Relaxed point defects in Ga2Zn2S5 (P1)

Each is one defect in a periodic cell, named by the atoms that it adds and removes. Nearby atoms may have rearranged, and its site needn't be the most stable one. Unless it was free, the lattice is the bulk crystal's, which may come from another functional.

S in place of one Zn atom (Ga12S31Zn11, charge +2), loosely relaxed in r2SCAN:
54
Lattice="-8.6516 -4.832 0.0003 2.2125 -9.6636 -0.0003 -0.085 0.031 11.8108" pbc="T T T"
S -3.268 -11.563 0.708
S -1.058 -6.799 0.662
S -7.606 -6.655 0.679
Ga -5.403 -6.304 1.236
Ga 1.099 -6.27 1.208
Ga -1.13 -11.246 1.351
S -6.442 -13.094 1.755
S -4.313 -8.3 1.789
S -2.14 -3.493 1.829
Ga -4.29 -12.577 2.45
Ga -2.155 -7.74 2.405
Ga 0.045 -2.884 2.395
S -1.052 -9.69 3.067
S -5.44 -4.873 3.1
S 1.054 -4.851 3.067
Ga -5.398 -9.18 3.627
Ga 1.152 -9.143 3.611
Ga -3.246 -4.376 3.666
S 0.07 -1.424 4.146
S -4.264 -11.104 4.212
S -2.13 -6.316 4.223
S 1.08 -7.575 5.238
S -5.479 -7.671 5.31
S -3.271 -2.815 5.301
Ga -1.083 -2.431 5.913
Ga -5.416 -12.133 5.983
Ga -3.318 -7.352 5.978
S -2.199 -9.242 6.398
S -0.075 -4.368 6.42
S -6.485 -4.334 6.429
Zn -0.081 -8.598 7.019
Zn -6.598 -8.687 7.119
Zn -4.358 -3.867 7.061
S -1.034 -0.814 7.443
S -5.445 -10.644 7.723
S -3.362 -5.86 7.74
Zn -1.154 -5.262 8.224
Zn -3.233 -9.977 8.317
Zn -7.555 -5.192 8.301
S -6.601 -7.244 8.912
S -0.066 -7.202 8.897
S -4.38 -2.504 9.06
Zn -6.51 -11.655 9.601
Zn -4.418 -6.919 9.654
S -2.318 -2.083 9.715
S -5.536 -13.605 10.186
S -3.38 -8.851 10.251
S -1.431 -3.848 10.282
Zn -1.252 -8.229 10.59
Zn -7.683 -8.155 10.714
Zn -5.636 -3.584 10.85
S -6.598 -10.09 11.314
S -0.057 -10.353 11.354
S -4.308 -5.376 11.392

S in place of one Zn atom (Ga12S31Zn11, charge +1, atomic moments summing to 0.7 μB), relaxed in r2SCAN:
54
Lattice="-8.6516 -4.832 0.0003 2.2125 -9.6636 -0.0003 -0.085 0.031 11.8108" pbc="T T T"
S -3.234 -11.576 0.676
S -1.024 -6.829 0.668
S -7.544 -6.691 0.683
Ga -5.355 -6.27 1.197
Ga 1.134 -6.284 1.196
Ga -1.106 -11.227 1.335
S -6.421 -13.105 1.776
S -4.278 -8.276 1.783
S -2.13 -3.496 1.829
Ga -4.258 -12.565 2.424
Ga -2.122 -7.745 2.422
Ga 0.054 -2.886 2.392
S -1.062 -9.702 3.096
S -5.422 -4.87 3.075
S 1.076 -4.853 3.058
Ga -5.38 -9.161 3.615
Ga 1.143 -9.153 3.618
Ga -3.237 -4.367 3.659
S -4.282 -11.105 4.207
S -2.131 -6.304 4.226
S 0.034 -1.443 4.162
S 1.031 -7.576 5.229
S -5.487 -7.66 5.303
S -3.329 -2.827 5.289
Ga -1.164 -2.414 5.942
Ga -5.463 -12.146 5.974
Ga -3.324 -7.324 5.996
S -2.242 -9.219 6.399
S -6.599 -4.394 6.364
S -0.126 -4.339 6.45
Zn -0.131 -8.582 7.028
Zn -6.64 -8.662 7.112
Zn -4.495 -3.839 7.065
S -1.164 -0.828 7.489
S -5.509 -10.631 7.686
S -3.362 -5.799 7.72
Zn -3.257 -10.062 8.313
Zn -7.661 -5.195 8.287
Zn -1.16 -5.185 8.324
S -2.384 -12.14 8.886
S -6.575 -7.214 8.898
S -0.088 -7.181 8.903
Zn -6.516 -11.686 9.571
Zn -4.37 -6.886 9.615
S -2.13 -2.138 9.97
S -5.612 -13.649 10.2
S -3.358 -8.831 10.216
S -1.19 -3.924 10.433
Zn -1.218 -8.276 10.59
Zn -7.549 -8.217 10.718
Zn -5.657 -3.529 10.662
S -6.472 -10.158 11.333
S -4.315 -5.317 11.334
S 0.118 -10.333 11.48

S in place of one Ga atom (Ga11S31Zn12, charge +1), loosely relaxed in r2SCAN:
54
Lattice="-8.6516 -4.832 0.0003 2.2125 -9.6636 -0.0003 -0.085 0.031 11.8108" pbc="T T T"
S -3.344 -11.497 0.498
S -1.018 -6.771 0.733
S -7.573 -6.724 0.704
S -1.332 -11.188 1.076
Ga -5.396 -6.27 1.185
Ga 1.154 -6.258 1.228
S -6.432 -13.101 1.805
S -4.23 -8.219 1.824
S -1.972 -3.751 1.752
Ga -4.276 -12.54 2.419
Ga 0.036 -2.931 2.426
Ga -2.079 -7.66 2.529
S -5.379 -4.793 3.024
S -7.504 -9.698 3.11
S -1.107 -9.543 3.299
Ga -5.333 -9.143 3.626
Ga -3.158 -4.306 3.604
Ga 1.102 -9.125 3.666
S -4.227 -11.1 4.204
S -0.014 -1.446 4.207
S -2.128 -6.233 4.31
S -5.454 -7.658 5.324
S -3.313 -2.8 5.285
S 1.075 -7.63 5.361
Ga -5.413 -12.143 5.995
Ga -3.301 -7.303 6.023
Ga -1.152 -2.484 5.978
S -2.22 -9.216 6.431
S -6.602 -4.419 6.396
S -0.077 -4.39 6.425
Zn -4.477 -3.865 7.035
Zn -6.612 -8.674 7.114
Zn -0.105 -8.664 7.121
S -5.467 -10.639 7.715
S -3.327 -5.789 7.732
S -1.201 -0.983 7.723
Zn -3.241 -10.048 8.34
Zn -7.603 -5.234 8.337
Zn -1.077 -5.217 8.352
S -0.054 -7.253 8.941
S -6.563 -7.244 8.915
S -4.459 -2.449 8.871
Zn -2.248 -2.223 9.418
Zn -6.509 -11.662 9.611
Zn -4.386 -6.835 9.593
S -5.606 -13.648 10.224
S -3.408 -8.786 10.215
S -1.182 -3.979 10.261
Zn -5.622 -3.603 10.513
Zn -7.666 -8.265 10.692
Zn -1.332 -8.096 10.651
S -4.311 -5.302 11.345
S -0.346 -10.352 11.448
S -6.432 -10.145 11.373

Zn in place of one S atom (Ga12S29Zn13, charge +2), loosely relaxed in r2SCAN:
54
Lattice="-8.6516 -4.832 0.0003 2.2125 -9.6636 -0.0003 -0.085 0.031 11.8108" pbc="T T T"
Zn 1.659 -9.924 0.065
S -3.017 -11.485 0.635
S -7.617 -6.817 0.712
S -1.079 -6.719 0.725
Ga -0.626 -10.95 0.977
Ga -5.386 -6.269 1.235
Ga 1.097 -6.248 1.192
S -6.418 -13.079 1.83
S -4.318 -8.278 1.797
S -2.125 -3.465 1.809
Ga -4.088 -12.47 2.358
Ga -2.145 -7.751 2.451
Ga -0.027 -2.967 2.499
S -1.059 -9.702 3.025
S 1.064 -4.903 3.102
S -5.461 -4.837 3.075
Ga -5.396 -9.181 3.628
Ga -3.248 -4.338 3.615
Ga 1.071 -9.177 3.677
S -4.306 -11.13 4.221
S -2.171 -6.297 4.235
S -0.002 -1.456 4.24
S -5.517 -7.672 5.299
S 1.002 -7.654 5.323
S -3.377 -2.853 5.318
Ga -5.48 -12.177 5.997
Ga -3.36 -7.318 5.991
Ga -1.207 -2.507 5.957
S -2.296 -9.245 6.379
S -0.129 -4.408 6.391
S -6.664 -4.439 6.451
Zn -6.659 -8.704 7.082
Zn -0.206 -8.671 7.064
Zn -4.539 -3.89 7.1
S -5.527 -10.669 7.724
S -3.389 -5.834 7.733
S -1.271 -0.981 7.69
Zn -3.291 -10.024 8.314
Zn -7.686 -5.297 8.342
Zn -1.144 -5.225 8.299
S -2.35 -12.103 8.924
S -6.644 -7.287 8.909
S -0.085 -7.246 8.88
Zn -2.324 -2.347 9.215
Zn -6.582 -11.646 9.61
Zn -4.473 -6.884 9.601
S -3.428 -8.815 10.236
S -1.295 -4.003 10.243
S -5.662 -13.67 10.266
Zn -1.505 -7.788 10.535
Zn -7.752 -8.384 10.61
Zn -5.596 -3.45 10.79
S -4.39 -5.342 11.343
S -6.453 -10.156 11.362

Zn in place of one S atom (Ga12S29Zn13, charge +4), loosely relaxed in r2SCAN:
54
Lattice="-8.6516 -4.832 0.0003 2.2125 -9.6636 -0.0003 -0.085 0.031 11.8108" pbc="T T T"
S -3.141 -11.677 0.695
S -7.531 -6.747 0.666
S -1.028 -6.703 0.67
Ga -0.888 -11.133 1.208
Ga -5.38 -6.304 1.196
Ga 1.137 -6.355 1.279
S -2.064 -3.474 1.723
S -6.389 -13.161 1.772
S -4.227 -8.287 1.841
Ga -1.983 -7.745 2.415
Ga 0.089 -2.912 2.412
Ga -4.279 -12.615 2.496
S -7.536 -9.725 3.077
S -1.028 -9.738 3.065
S -5.371 -4.891 3.059
Ga -3.159 -4.352 3.538
Ga 1.175 -9.221 3.628
Ga -5.379 -9.231 3.678
S -4.204 -11.132 4.227
S -2.073 -6.297 4.187
S 0.064 -1.49 4.214
S -3.295 -2.826 5.222
S -5.434 -7.671 5.293
S 1.061 -7.669 5.262
Ga -5.437 -12.163 5.936
Ga -3.25 -7.344 5.913
Ga -1.121 -2.539 5.953
S -2.173 -9.274 6.323
S -0.064 -4.449 6.348
S -6.617 -4.427 6.377
Zn -4.429 -4.207 6.619
Zn -6.635 -8.682 7.057
Zn -0.075 -8.66 7.067
S -1.195 -0.995 7.649
S -5.474 -10.665 7.676
S -3.291 -5.85 7.682
Zn -3.45 -9.718 8.097
Zn -7.576 -5.291 8.286
Zn -1.028 -5.184 8.298
S -6.564 -7.296 8.896
S -0.051 -7.235 8.858
Zn -6.522 -11.731 9.496
Zn -4.436 -6.78 9.552
Zn -1.701 -1.918 9.676
S -5.541 -13.648 10.13
S -3.24 -8.733 10.1
S -1.251 -4.001 10.217
Zn -7.742 -8.247 10.656
Zn -1.037 -8.214 10.68
Zn -5.771 -3.805 11
S -6.551 -10.207 11.299
S 0.068 -10.121 11.334
S -4.216 -5.371 11.374
Zn -4.377 -9.745 11.775

Zn in place of one S atom (Ga12S29Zn13, charge -2), loosely relaxed in r2SCAN:
54
Lattice="-8.6516 -4.832 0.0003 2.2125 -9.6636 -0.0003 -0.085 0.031 11.8108" pbc="T T T"
S -3.334 -11.608 0.511
S -7.659 -6.705 0.668
S -1.112 -6.847 0.791
Ga 1.05 -6.366 1.206
Ga -5.482 -6.223 1.157
Ga -1.172 -11.175 1.361
S -2.073 -3.608 1.704
S -4.407 -8.148 1.753
S -6.485 -13.117 1.884
Ga -4.333 -12.505 2.291
Ga -0.006 -2.918 2.422
Ga -2.148 -7.938 2.626
S -5.444 -4.761 3.015
S 1.071 -4.875 3.058
Zn -1.263 -9.998 3.414
Ga -5.407 -9.118 3.54
Ga -3.229 -4.275 3.536
Ga 0.97 -9.258 3.772
S -4.232 -11.048 4.133
S -2.201 -6.159 4.241
S 0.201 -1.545 4.251
S -3.265 -2.707 5.219
S -5.433 -7.693 5.319
S 1.175 -7.582 5.405
Ga -3.27 -7.251 5.941
Ga -1.063 -2.483 5.934
Ga -5.35 -12.087 5.986
S -2.143 -9.167 6.338
S -6.501 -4.356 6.371
S -0.067 -4.423 6.437
Zn -4.387 -3.785 7.048
Zn -6.598 -8.682 7.11
Zn -0.015 -8.616 7.111
S -5.408 -10.604 7.729
S -3.327 -5.781 7.696
S -1.175 -0.991 7.674
Zn -3.165 -10.009 8.297
Zn -7.585 -5.228 8.263
Zn -1.074 -5.251 8.364
S -2.191 -12.057 8.86
S -6.57 -7.248 8.908
S -0.071 -7.269 8.967
Zn -6.524 -11.671 9.605
Zn -4.375 -6.837 9.592
Zn -2.229 -2.005 9.642
S -5.569 -13.647 10.127
S -3.352 -8.758 10.156
S -1.225 -3.954 10.197
Zn -5.627 -3.467 10.586
Zn -7.72 -8.296 10.696
Zn -1.199 -8.335 10.783
S -4.372 -5.293 11.309
S -6.519 -10.176 11.376
S -0.052 -10.228 11.42

Zn in place of one S atom (Ga12S29Zn13, charge -4), loosely relaxed in r2SCAN:
54
Lattice="-8.6516 -4.832 0.0003 2.2125 -9.6636 -0.0003 -0.085 0.031 11.8108" pbc="T T T"
S -3.43 -11.593 0.609
S -7.698 -6.635 0.636
S -1.178 -6.843 0.739
Ga -5.463 -6.203 1.086
Ga 0.938 -6.267 1.265
Ga -1.28 -11.087 1.438
S -4.433 -8.073 1.582
S -2.252 -3.489 1.677
S -6.52 -12.999 1.982
Ga -0.125 -2.866 2.351
Ga -4.327 -12.524 2.457
Ga -2.352 -7.856 2.55
S -5.466 -4.864 2.978
S 0.69 -4.818 3.009
Zn -1.422 -9.823 3.463
Ga -5.406 -9.478 3.498
Ga -3.292 -4.271 3.541
Ga 0.877 -9.208 3.789
S -2.225 -6.137 4.225
S 0.134 -1.489 4.2
S -3.691 -11.542 4.403
S -5.414 -7.609 5.342
S -3.151 -2.805 5.317
S 1.283 -7.574 5.432
Ga -3.312 -7.224 5.926
Ga -0.972 -2.528 5.937
Ga -5.202 -12.199 5.992
S -2.088 -9.119 6.311
S -6.481 -4.501 6.53
S 0.064 -4.43 6.48
Zn -6.442 -8.66 7.083
Zn 0.049 -8.602 7.098
Zn -4.359 -3.843 7.085
S -5.347 -10.652 7.724
S -3.241 -5.787 7.734
S -1.157 -1.008 7.694
Zn -3.129 -9.996 8.236
Zn -7.585 -5.297 8.383
Zn -1.009 -5.235 8.365
S -2.186 -12.039 8.863
S -6.545 -7.305 8.968
S -0.051 -7.274 8.971
Zn -6.514 -11.644 9.609
Zn -4.351 -6.812 9.595
Zn -2.233 -1.998 9.672
S -3.338 -8.759 10.102
S -5.591 -13.621 10.179
S -1.214 -3.946 10.2
Zn -5.659 -3.376 10.616
Zn -7.724 -8.268 10.758
Zn -1.208 -8.323 10.783
S -4.4 -5.199 11.229
S -6.575 -10.175 11.398
S -0.11 -10.223 11.449

Zn in place of one S atom (Ga12S29Zn13, charge +1, atomic moments summing to 0.6 μB), loosely relaxed in r2SCAN:
54
Lattice="-8.6516 -4.832 0.0003 2.2125 -9.6636 -0.0003 -0.085 0.031 11.8108" pbc="T T T"
Zn 1.726 -9.901 0.1
S -3.037 -11.522 0.663
Ga -0.617 -10.881 0.675
S -7.55 -6.812 0.743
S -1.094 -6.715 0.733
Ga -5.338 -6.283 1.246
Ga 1.087 -6.263 1.219
S -4.291 -8.298 1.82
S -2.107 -3.406 1.763
S -6.464 -13.07 1.891
Ga -4.148 -12.486 2.331
Ga -2.122 -7.793 2.462
Ga -0.032 -2.952 2.492
S -1.06 -9.764 2.906
S -5.435 -4.855 3.081
S 1.072 -4.891 3.111
Ga -3.236 -4.299 3.546
Ga -5.384 -9.194 3.647
Ga 1.004 -9.212 3.662
S -4.311 -11.14 4.245
S -2.178 -6.284 4.21
S -0.014 -1.455 4.251
S -5.511 -7.673 5.315
S 0.969 -7.684 5.334
S -3.367 -2.858 5.304
Ga -5.505 -12.185 5.972
Ga -3.347 -7.303 5.977
Ga -1.209 -2.508 5.97
S -2.295 -9.238 6.381
S -0.124 -4.407 6.413
S -6.677 -4.44 6.45
Zn -6.649 -8.705 7.099
Zn -0.207 -8.68 7.094
Zn -4.542 -3.888 7.072
S -5.534 -10.681 7.717
S -3.386 -5.828 7.728
S -1.28 -0.993 7.721
Zn -3.292 -10.04 8.31
Zn -1.144 -5.217 8.321
Zn -7.689 -5.281 8.355
S -2.361 -12.121 8.903
S -6.645 -7.278 8.917
S -0.098 -7.253 8.911
Zn -2.36 -2.286 9.316
Zn -6.578 -11.65 9.614
Zn -4.466 -6.881 9.602
S -3.441 -8.822 10.224
S -1.288 -3.98 10.249
S -5.622 -13.648 10.262
Zn -1.496 -7.848 10.581
Zn -7.753 -8.348 10.651
Zn -5.588 -3.427 10.824
S -4.373 -5.342 11.333
S -6.488 -10.161 11.367

Zn in place of one S atom (Ga12S29Zn13, charge -1, atomic moments summing to 0.6 μB), loosely relaxed in r2SCAN:
54
Lattice="-8.6516 -4.832 0.0003 2.2125 -9.6636 -0.0003 -0.085 0.031 11.8108" pbc="T T T"
S -3.312 -11.57 0.594
S -7.656 -6.699 0.658
S -1.137 -6.832 0.773
Ga -5.476 -6.231 1.132
Ga 1.041 -6.378 1.212
Ga -1.178 -11.048 1.363
S -4.449 -8.208 1.712
S -2.127 -3.437 1.761
S -6.491 -13.142 1.883
Ga -4.342 -12.538 2.332
Ga 0.023 -2.895 2.428
Ga -2.22 -7.995 2.488
S -5.446 -4.801 3.016
S 1.027 -4.887 3.063
Ga -5.446 -9.139 3.537
Ga -3.239 -4.308 3.545
Zn -1.316 -9.91 3.723
Ga 1.025 -9.324 3.77
S -4.261 -11.06 4.14
S -2.194 -6.227 4.155
S 0.235 -1.537 4.273
S -3.263 -2.724 5.217
S -5.432 -7.707 5.308
S 1.175 -7.608 5.36
Ga -3.267 -7.254 5.9
Ga -5.361 -12.108 5.993
Ga -1.054 -2.479 5.957
S -2.099 -9.184 6.231
S -6.505 -4.366 6.389
S -0.073 -4.428 6.428
Zn -6.603 -8.687 7.11
Zn 0.011 -8.614 7.093
Zn -4.394 -3.805 7.062
S -5.404 -10.611 7.718
S -3.31 -5.801 7.665
S -1.174 -0.984 7.698
Zn -3.156 -10.05 8.242
Zn -7.58 -5.216 8.299
Zn -1.075 -5.224 8.366
S -6.579 -7.251 8.907
S -0.063 -7.255 8.935
S -4.378 -2.399 8.867
Zn -6.518 -11.673 9.603
Zn -4.384 -6.835 9.567
Zn -2.222 -1.996 9.679
S -3.335 -8.763 10.082
S -5.526 -13.62 10.163
S -1.231 -3.953 10.22
Zn -5.578 -3.446 10.615
Zn -7.717 -8.307 10.694
Zn -1.204 -8.294 10.726
S -4.343 -5.301 11.307
S -6.531 -10.194 11.383
S -0.041 -10.159 11.456

Zn in place of one S atom (Ga12S29Zn13, charge -3, atomic moments summing to 0.7 μB), loosely relaxed in r2SCAN:
54
Lattice="-8.6516 -4.832 0.0003 2.2125 -9.6636 -0.0003 -0.085 0.031 11.8108" pbc="T T T"
S -3.389 -11.615 0.565
S -7.685 -6.679 0.657
S -1.146 -6.831 0.769
Ga -5.481 -6.219 1.124
Ga 0.997 -6.318 1.25
Ga -1.24 -11.13 1.413
S -4.404 -8.094 1.679
S -2.181 -3.546 1.695
S -6.508 -13.071 1.935
Ga -4.33 -12.54 2.377
Ga -0.077 -2.907 2.389
Ga -2.239 -7.874 2.596
S -5.466 -4.828 3.013
S 0.892 -4.845 3.038
Zn -1.342 -9.893 3.442
Ga -5.394 -9.228 3.541
Ga -3.273 -4.268 3.546
Ga 0.926 -9.238 3.79
S -2.207 -6.13 4.244
S 0.158 -1.529 4.227
S -3.989 -11.268 4.261
S -5.415 -7.63 5.348
S -3.238 -2.748 5.272
S 1.234 -7.586 5.431
Ga -3.279 -7.228 5.947
Ga -1.039 -2.506 5.938
Ga -5.267 -12.154 5.992
S -2.108 -9.138 6.32
S -6.487 -4.441 6.453
S -0.008 -4.422 6.466
Zn -6.519 -8.674 7.1
Zn 0.022 -8.614 7.115
Zn -4.375 -3.813 7.077
S -5.375 -10.634 7.728
S -3.284 -5.781 7.733
S -1.167 -1.006 7.691
Zn -3.145 -10.001 8.259
Zn -7.581 -5.275 8.325
Zn -1.041 -5.242 8.374
S -2.188 -12.045 8.869
S -6.56 -7.287 8.947
S -0.064 -7.273 8.976
Zn -6.519 -11.66 9.609
Zn -4.369 -6.828 9.605
Zn -2.231 -1.999 9.671
S -3.342 -8.761 10.128
S -5.581 -13.639 10.152
S -1.221 -3.95 10.208
Zn -5.643 -3.429 10.6
Zn -7.72 -8.294 10.735
Zn -1.204 -8.327 10.792
S -4.388 -5.248 11.277
S -6.544 -10.185 11.394
S -0.09 -10.227 11.449

Zn in place of one Ga atom (Ga11S30Zn13, charge -1), relaxed in r2SCAN:
54
Lattice="-8.6516 -4.832 0.0003 2.2125 -9.6636 -0.0003 -0.085 0.031 11.8108" pbc="T T T"
S -3.191 -11.541 0.659
S -7.564 -6.721 0.689
S -1.096 -6.721 0.688
Ga -1.059 -11.113 1.147
Ga -5.382 -6.266 1.224
Ga 1.099 -6.315 1.207
S -6.473 -13.091 1.811
S -4.293 -8.283 1.812
S -2.13 -3.43 1.802
Zn -4.25 -12.554 2.408
Ga -2.127 -7.737 2.415
Ga 0.033 -2.882 2.411
S -1.093 -9.7 3.063
S -5.405 -4.89 3.076
S 1.066 -4.844 3.072
Ga -5.384 -9.182 3.648
Ga 1.099 -9.146 3.591
Ga -3.259 -4.356 3.596
S -4.315 -11.095 4.244
S -2.133 -6.295 4.223
S -0.01 -1.441 4.217
S -5.48 -7.659 5.328
S 1.024 -7.681 5.322
S -3.321 -2.859 5.305
Ga -5.452 -12.117 5.974
Ga -3.311 -7.323 5.991
Ga -1.165 -2.485 5.984
S -2.236 -9.23 6.422
S -6.606 -4.382 6.413
S -0.089 -4.393 6.416
Zn -6.621 -8.681 7.125
Zn -0.121 -8.679 7.12
Zn -4.489 -3.842 7.111
S -5.497 -10.643 7.73
S -3.337 -5.806 7.702
S -1.184 -0.98 7.704
Zn -3.247 -10.062 8.359
Zn -7.585 -5.216 8.357
Zn -1.092 -5.222 8.358
S -6.571 -7.253 8.923
S -0.066 -7.25 8.919
S -4.42 -2.42 8.91
Zn -6.524 -11.693 9.625
Zn -4.377 -6.844 9.61
Zn -2.232 -2.012 9.606
S -5.511 -13.616 10.218
S -3.377 -8.773 10.208
S -1.229 -3.943 10.213
Zn -7.715 -8.3 10.686
Zn -1.211 -8.302 10.678
Zn -5.567 -3.423 10.715
S 0.064 -10.14 11.343
S -6.485 -10.159 11.368
S -4.334 -5.319 11.352

Ga in place of one S atom (Ga13S29Zn12, charge +1), loosely relaxed in r2SCAN:
54
Lattice="-8.6516 -4.832 0.0003 2.2125 -9.6636 -0.0003 -0.085 0.031 11.8108" pbc="T T T"
S -3.317 -11.528 0.693
S -7.613 -6.811 0.678
S -1.131 -6.702 0.768
Ga -1.004 -10.69 0.902
Ga -5.402 -6.255 1.239
Ga 1.066 -6.295 1.22
S -6.54 -13.155 1.801
S -4.326 -8.248 1.828
S -2.225 -3.363 1.785
Ga -4.308 -12.559 2.376
Ga -0.112 -2.945 2.428
Ga -2.162 -7.713 2.535
S -5.495 -4.853 3.088
S 1.028 -4.866 3.079
S -1.184 -9.653 3.2
Ga -5.435 -9.163 3.63
Ga -3.288 -4.263 3.583
Ga 0.995 -9.184 3.665
S -4.365 -11.13 4.202
S -0.015 -1.456 4.19
S -2.211 -6.218 4.264
S -5.525 -7.673 5.328
S 1.014 -7.668 5.348
S -3.344 -2.82 5.34
Ga -1.158 -2.543 5.92
Ga -5.468 -12.163 5.995
Ga -3.363 -7.298 6.003
S -2.297 -9.22 6.438
S -6.531 -4.375 6.403
S -0.098 -4.447 6.424
Zn -6.636 -8.712 7.114
Zn -0.169 -8.711 7.084
Zn -4.441 -3.802 7.178
S -1.152 -0.993 7.607
S -5.489 -10.67 7.737
S -3.376 -5.825 7.756
Zn -7.565 -5.278 8.236
Zn -1.119 -5.296 8.33
Zn -3.237 -10.049 8.377
S -6.619 -7.286 8.926
S -0.068 -7.343 8.96
S -4.348 -2.37 9.013
Zn -2.077 -2.178 9.395
Zn -6.543 -11.672 9.608
Zn -4.446 -6.864 9.623
S -5.44 -13.618 10.135
S -1.241 -4.065 10.243
S -3.451 -8.815 10.269
Zn -7.712 -8.419 10.644
Zn -1.448 -7.967 10.678
Zn -5.462 -3.406 10.816
Ga -0.723 -0.62 11.048
S -6.468 -10.209 11.386
S -4.344 -5.347 11.375

Ga in place of one S atom (Ga13S29Zn12, charge +3), loosely relaxed in r2SCAN:
54
Lattice="-8.6516 -4.832 0.0003 2.2125 -9.6636 -0.0003 -0.085 0.031 11.8108" pbc="T T T"
Ga 1.647 -9.93 0.112
S -2.997 -11.465 0.623
S -7.619 -6.811 0.715
S -1.076 -6.728 0.708
Ga -0.705 -11.032 1.155
Ga -5.358 -6.258 1.23
Ga 1.087 -6.228 1.182
S -6.402 -13.079 1.837
S -4.315 -8.276 1.789
S -2.104 -3.477 1.801
Ga -4.052 -12.472 2.372
Ga -2.151 -7.731 2.437
Ga -0.002 -2.972 2.529
S -1.039 -9.688 3.046
S 1.076 -4.909 3.104
S -5.448 -4.843 3.074
Ga -5.383 -9.172 3.635
Ga -3.244 -4.345 3.643
Ga 1.104 -9.172 3.712
S -4.3 -11.13 4.213
S -2.159 -6.296 4.231
S 0.018 -1.452 4.246
S -5.519 -7.662 5.295
S 0.995 -7.635 5.326
S -3.378 -2.836 5.311
Ga -5.485 -12.17 6.001
Ga -3.364 -7.319 5.991
Ga -1.205 -2.51 5.957
S -2.292 -9.246 6.368
S -6.676 -4.436 6.444
S -0.138 -4.413 6.384
Zn -6.667 -8.708 7.068
Zn -0.208 -8.668 7.068
Zn -4.551 -3.896 7.08
S -5.529 -10.667 7.726
S -3.394 -5.828 7.724
S -1.276 -0.983 7.686
Zn -3.293 -10.011 8.304
Zn -7.694 -5.319 8.318
Zn -1.152 -5.216 8.293
S -2.38 -12.108 8.912
S -6.648 -7.29 8.896
S -0.078 -7.232 8.875
Zn -2.352 -2.371 9.167
Zn -6.584 -11.64 9.61
Zn -4.483 -6.887 9.58
S -3.438 -8.813 10.231
S -1.306 -3.987 10.244
S -5.687 -13.703 10.29
Zn -1.539 -7.745 10.494
Zn -7.754 -8.404 10.572
Zn -5.565 -3.464 10.781
S -4.376 -5.342 11.331
S -6.442 -10.154 11.363

Ga in place of one S atom (Ga13S29Zn12, charge +5), relaxed in r2SCAN:
54
Lattice="-8.6516 -4.832 0.0003 2.2125 -9.6636 -0.0003 -0.085 0.031 11.8108" pbc="T T T"
Ga -4.283 -9.763 0.012
S -3.142 -11.666 0.697
S -7.55 -6.737 0.669
S -0.995 -6.678 0.666
Ga -0.837 -11.115 1.234
Ga -5.407 -6.269 1.17
Ga 1.161 -6.364 1.326
S -2.069 -3.481 1.712
S -6.397 -13.183 1.77
S -4.213 -8.278 1.839
Ga -1.92 -7.741 2.419
Ga 0.073 -2.897 2.422
Ga -4.312 -12.624 2.522
S -5.378 -4.886 3.042
S -1.03 -9.745 3.09
S 1.088 -4.89 3.09
Ga -3.165 -4.341 3.536
Ga -5.404 -9.269 3.694
Ga 1.179 -9.229 3.653
S -4.184 -11.134 4.233
S -2.08 -6.292 4.169
S 0.082 -1.484 4.223
S -3.298 -2.834 5.228
S -5.431 -7.665 5.25
S 1.053 -7.67 5.272
Ga -5.437 -12.184 5.928
Ga -3.251 -7.354 5.896
Ga -1.12 -2.548 5.945
S -0.069 -4.461 6.34
S -2.181 -9.275 6.355
S -6.612 -4.439 6.375
Zn -4.424 -4.218 6.626
Zn -6.647 -8.658 7.019
Zn -0.071 -8.669 7.078
S -1.194 -1.008 7.643
S -5.501 -10.66 7.653
S -3.269 -5.869 7.674
Zn -3.485 -9.747 8.095
Zn -7.585 -5.297 8.273
Zn -1.016 -5.181 8.299
S -6.555 -7.299 8.877
S -0.065 -7.243 8.877
Zn -6.522 -11.754 9.451
Zn -4.454 -6.719 9.532
Zn -1.708 -1.933 9.661
S -5.567 -13.661 10.129
S -3.266 -8.737 10.135
S -1.23 -4.009 10.227
Zn -7.748 -8.19 10.638
Zn -1 -8.216 10.718
Zn -5.786 -3.817 10.955
S -6.518 -10.2 11.299
S 0.075 -10.134 11.326
S -4.206 -5.343 11.371

Ga in place of one S atom (Ga13S29Zn12, charge -1), loosely relaxed in r2SCAN:
54
Lattice="-8.6516 -4.832 0.0003 2.2125 -9.6636 -0.0003 -0.085 0.031 11.8108" pbc="T T T"
S -3.313 -11.617 0.541
S -7.652 -6.703 0.666
S -1.117 -6.825 0.776
Ga 1.051 -6.348 1.22
Ga -5.481 -6.223 1.161
Ga -1.15 -11.253 1.256
S -2.098 -3.591 1.717
S -4.404 -8.17 1.765
S -6.475 -13.121 1.883
Ga -4.322 -12.516 2.323
Ga -0.002 -2.901 2.415
Ga -2.233 -7.788 2.584
S -5.461 -4.785 3.035
S 1.043 -4.87 3.072
Ga -1.138 -9.82 3.17
Ga -5.432 -9.126 3.563
Ga -3.255 -4.28 3.552
Ga 1.097 -9.235 3.789
S -4.25 -11.047 4.14
S -2.207 -6.166 4.257
S 0.173 -1.526 4.261
S -3.273 -2.721 5.223
S -5.448 -7.69 5.324
S 1.169 -7.605 5.396
Ga -5.346 -12.098 6
Ga -3.288 -7.271 5.976
Ga -1.083 -2.496 5.961
S -2.133 -9.174 6.325
S -6.515 -4.371 6.377
S -0.077 -4.432 6.435
Zn -6.613 -8.687 7.118
Zn -0.019 -8.629 7.131
Zn -4.407 -3.798 7.06
S -5.413 -10.61 7.726
S -3.328 -5.785 7.704
S -1.169 -0.995 7.686
Zn -3.166 -10.018 8.293
Zn -7.581 -5.226 8.29
Zn -1.078 -5.249 8.372
S -2.195 -12.064 8.868
S -6.574 -7.253 8.913
S -0.07 -7.268 8.971
Zn -6.52 -11.677 9.606
Zn -4.38 -6.845 9.596
Zn -2.223 -2.025 9.62
S -5.561 -13.643 10.153
S -3.355 -8.769 10.156
S -1.228 -3.964 10.214
Zn -5.614 -3.49 10.59
Zn -7.719 -8.307 10.689
Zn -1.207 -8.338 10.761
S -4.356 -5.308 11.325
S -6.514 -10.185 11.387
S -0.033 -10.228 11.405
